Relaxed structures: Cc Cu2GeSe3(010) on P21/c Ba2TiO4(10-1)

2 cells of Cu2GeSe3(010) on 1 of Ba2TiO4(10-1), with [101] along [010]; the film is strained by −2.5% and −5.0% in the plane and +3.5% along its normal. The learned potential PET-MAD placed the film on the substrate, for up to three pairs of terminations. DFT then relaxed up to 6 Å on each side of the interface, with the rest of the substrate held and the rest of the film rigid, and the same atoms of each slab alone.

The interface (24 Ba, 32 Cu, 16 Ge, 48 O, 48 Se and 12 Ti atoms), relaxed in r2SCAN+rVV10:
180
Lattice="7.6536 0 0 0 10.497 0 0 0 56" pbc="T T F"
O 0.936 0.413 6.985
O 4.827 2.398 7.101
Ba 2.191 2.599 7.463
O 3.703 9.778 7.706
Ba 6.048 0.283 7.929
O 7.555 3.457 8.143
O 5.271 5.269 8.111
Ti 5.717 3.523 8.187
Ti 1.97 10.087 8.199
Ba 3.798 7.308 8.397
Ba 0.019 6.218 8.633
O 1.312 8.497 8.772
O 1.928 0.828 9.565
O 2.398 5.77 9.826
O 5.297 2.916 9.855
O 5.892 7.609 9.892
O 6.219 10.436 10.738
Ba 0.02 2.288 11.027
O 7.563 5.057 11.052
Ba 4.984 5.149 11.199
Ti 5.535 8.811 11.206
Ba 3.81 1.307 11.409
Ti 1.672 5.25 11.395
Ba 1.205 8.904 11.395
O 3.757 8.923 11.411
O 2.439 3.667 11.841
O 2.032 6.476 12.692
O 1.341 0.73 12.826
O 6.312 8.313 12.791
O 5.622 2.567 12.924
O 5.209 5.358 13.865
O 3.91 0.063 14.122
Ba 6.448 0.152 14.228
Ba 3.83 7.769 14.184
Ti 5.966 3.741 14.268
Ti 2.139 0.236 14.39
Ba 2.622 3.825 14.431
O 0.083 3.913 14.537
Ba 0.004 6.705 14.475
O 1.383 9.116 14.794
O 1.795 1.409 15.735
O 5.168 3.247 15.833
O 2.486 6.16 15.868
O 5.859 7.997 15.966
O 6.271 0.291 16.907
Ba 7.65 2.702 17.226
O 7.57 5.494 17.164
Ba 5.032 5.582 17.27
Ti 5.514 9.171 17.311
Ti 1.687 5.666 17.433
Ba 3.823 1.638 17.517
Ba 1.205 9.255 17.473
O 3.744 9.344 17.579
O 2.444 4.049 17.836
O 2.032 6.84 18.777
O 1.341 1.093 18.91
O 6.312 8.677 18.875
O 5.622 2.931 19.009
O 5.212 5.74 19.939
Ba 6.457 0.55 20.196
O 3.886 0.517 20.287
Ti 5.994 4.126 20.338
Ba 3.934 8.108 20.332
Ti 2.101 0.475 20.436
O 0.105 4.325 20.518
Ba 2.674 4.298 20.467
Ba 0.035 7.058 20.588
O 1.543 9.251 20.587
O 5.274 3.661 21.94
O 1.525 1.235 21.974
O 6.052 8.353 22.31
O 2.518 6.713 22.382
O 6.066 0.724 22.645
O 2.189 3.989 22.905
Ba 3.756 1.931 23.266
Ba 7.535 2.845 23.289
Ba 1.525 9.238 23.369
Ti 5.683 9.699 23.493
O 0.078 5.588 23.566
Ba 5.257 6.003 23.567
Ti 1.86 5.57 23.654
O 3.921 9.844 23.696
O 7.045 9.897 24.835
O 3.159 5.339 25.086
Se 5.324 2.839 25.982
Se 1.615 2.5 26.1
Se 1.389 7.662 26.156
Se 5.211 7.71 26.294
Ge 3.332 4.142 26.407
Ge 7.13 9.052 26.426
Cu 7.34 3.441 27.04
Cu 3.244 8.766 27.01
Cu 5.377 1.584 28.051
Se 7.155 0.032 28.257
Se 3.415 0.164 28.339
Cu 1.398 1.43 28.252
Cu 1.552 6.731 28.33
Se 7.263 5.326 28.417
Cu 5.252 6.578 28.408
Se 3.339 5.221 28.466
Se 5.34 2.505 30.297
Se 1.487 2.665 30.34
Ge 3.299 9.334 30.301
Cu 7.27 9.337 30.312
Cu 3.485 3.922 30.441
Ge 7.111 4.02 30.355
Se 1.467 7.881 30.375
Se 5.33 7.968 30.35
Se 3.413 0.096 32.4
Cu 5.382 1.439 32.434
Se 3.384 5.205 32.416
Se 7.24 5.345 32.4
Cu 1.555 6.688 32.434
Se 7.21 10.453 32.416
Ge 1.372 1.41 32.45
Ge 5.199 6.658 32.45
Se 1.459 2.69 34.422
Se 5.283 2.688 34.446
Cu 7.197 4.042 34.388
Se 1.456 7.937 34.446
Se 5.286 7.938 34.422
Cu 3.37 9.291 34.388
Cu 3.37 4.044 34.482
Cu 7.197 9.292 34.482
Cu 1.556 1.442 36.436
Ge 5.199 1.408 36.418
Ge 1.372 6.657 36.418
Cu 5.383 6.691 36.436
Se 7.242 0.1 36.469
Se 7.21 5.204 36.454
Se 3.415 5.348 36.469
Se 3.383 10.453 36.454
Se 1.47 2.581 38.514
Se 5.326 2.72 38.498
Ge 3.285 4.034 38.548
Cu 7.295 4.064 38.532
Se 5.297 7.829 38.514
Se 1.499 7.969 38.498
Cu 3.468 9.312 38.532
Ge 7.112 9.282 38.548
Se 3.369 0.064 40.544
Se 7.199 0.066 40.52
Cu 5.284 1.418 40.486
Se 3.372 5.314 40.52
Se 7.196 5.313 40.544
Cu 1.457 6.666 40.486
Cu 1.457 1.42 40.58
Cu 5.284 6.668 40.58
Ge 7.112 4.033 42.516
Cu 3.47 4.066 42.534
Ge 3.285 9.281 42.516
Cu 7.296 9.315 42.534
Se 5.297 2.58 42.552
Se 1.502 2.724 42.567
Se 1.47 7.828 42.552
Se 5.329 7.973 42.567
Se 3.406 0.067 44.617
Ge 1.383 1.429 44.64
Cu 5.387 1.415 44.592
Se 3.409 5.193 44.632
Se 7.232 5.315 44.617
Cu 1.56 6.663 44.592
Ge 5.21 6.678 44.64
Se 7.236 10.441 44.632
Se 1.484 2.718 46.589
Se 5.26 2.664 46.613
Se 1.433 7.913 46.613
Se 5.311 7.966 46.589
Cu 7.168 4.095 46.751
Cu 3.389 4.205 46.834
Cu 3.341 9.344 46.751
Cu 7.216 9.454 46.834
Cu 1.512 0.813 47.944
Cu 5.338 6.061 47.944
Ge 5.361 0.878 48.109
Ge 1.534 6.126 48.109
Se 7.267 5.152 48.914
Se 3.441 10.4 48.914
Se 3.433 5.209 49.017
Se 7.26 10.458 49.017

The strained slab of Cc Cu2GeSe3(010) alone (32 Cu, 16 Ge and 48 Se atoms), relaxed in r2SCAN+rVV10:
96
Lattice="7.6536 0 0 0 10.497 0 0 0 38.4" pbc="T T F"
Se 1.339 2.558 7.708
Se 1.707 7.846 7.662
Se 5.206 2.533 7.757
Se 5.51 7.72 7.841
Ge 3.259 3.388 8.691
Cu 7.107 3.441 8.74
Ge 7.457 8.648 8.707
Cu 3.599 8.674 8.739
Cu 1.614 1.509 9.843
Cu 1.354 6.825 9.794
Cu 5.407 1.512 9.9
Cu 5.151 6.671 9.97
Se 3.497 0.052 10.128
Se 7.318 0.053 10.082
Se 3.23 5.28 10.094
Se 7.143 5.326 10.126
Se 5.327 2.548 12.074
Se 1.516 2.667 12.074
Cu 3.486 4.032 12.101
Ge 7.137 4.022 12.078
Se 1.474 7.779 12.065
Se 5.317 7.93 12.076
Ge 3.278 9.268 12.079
Cu 7.289 9.284 12.092
Se 3.422 0.077 14.142
Se 7.249 5.326 14.142
Ge 1.381 1.391 14.192
Cu 5.391 1.421 14.175
Se 3.393 5.186 14.157
Ge 5.208 6.639 14.192
Cu 1.564 6.669 14.175
Se 7.22 10.435 14.157
Cu 7.206 4.023 16.129
Cu 3.379 9.272 16.129
Se 1.468 2.671 16.164
Se 5.292 2.67 16.187
Cu 3.379 4.025 16.224
Se 1.465 7.918 16.187
Se 5.295 7.92 16.164
Cu 7.206 9.274 16.224
Se 7.251 0.081 18.21
Cu 1.565 1.423 18.178
Ge 5.208 1.39 18.16
Se 7.219 5.185 18.196
Se 3.424 5.33 18.21
Ge 1.381 6.638 18.16
Cu 5.392 6.672 18.178
Se 3.392 10.434 18.196
Se 5.335 2.702 20.239
Se 1.508 7.95 20.239
Se 1.479 2.562 20.255
Ge 3.294 4.015 20.289
Cu 7.304 4.045 20.273
Se 5.306 7.811 20.255
Cu 3.477 9.293 20.273
Ge 7.121 9.264 20.289
Cu 5.293 1.399 22.227
Cu 1.466 6.648 22.227
Se 3.378 0.045 22.285
Se 7.208 0.047 22.261
Cu 1.466 1.401 22.322
Se 3.381 5.295 22.261
Se 7.205 5.294 22.285
Cu 5.293 6.649 22.322
Se 5.306 2.561 24.294
Se 1.511 2.705 24.308
Cu 3.479 4.048 24.276
Ge 7.121 4.014 24.257
Se 1.479 7.81 24.294
Se 5.338 7.954 24.308
Ge 3.294 9.263 24.257
Cu 7.306 9.296 24.276
Cu 5.396 1.396 26.334
Cu 1.569 6.645 26.334
Se 3.415 0.048 26.359
Ge 1.392 1.411 26.381
Se 3.419 5.174 26.373
Se 7.242 5.297 26.359
Ge 5.219 6.659 26.381
Se 7.245 10.423 26.373
Se 1.493 2.699 28.33
Se 5.32 7.947 28.33
Se 5.269 2.646 28.355
Se 1.442 7.894 28.355
Cu 7.178 4.076 28.492
Cu 3.351 9.325 28.492
Cu 3.398 4.187 28.576
Cu 7.225 9.435 28.576
Cu 1.521 0.794 29.685
Cu 5.347 6.043 29.685
Ge 5.37 0.859 29.85
Ge 1.543 6.107 29.85
Se 7.277 5.133 30.656
Se 3.45 10.381 30.656
Se 3.442 5.191 30.758
Se 7.269 10.439 30.758
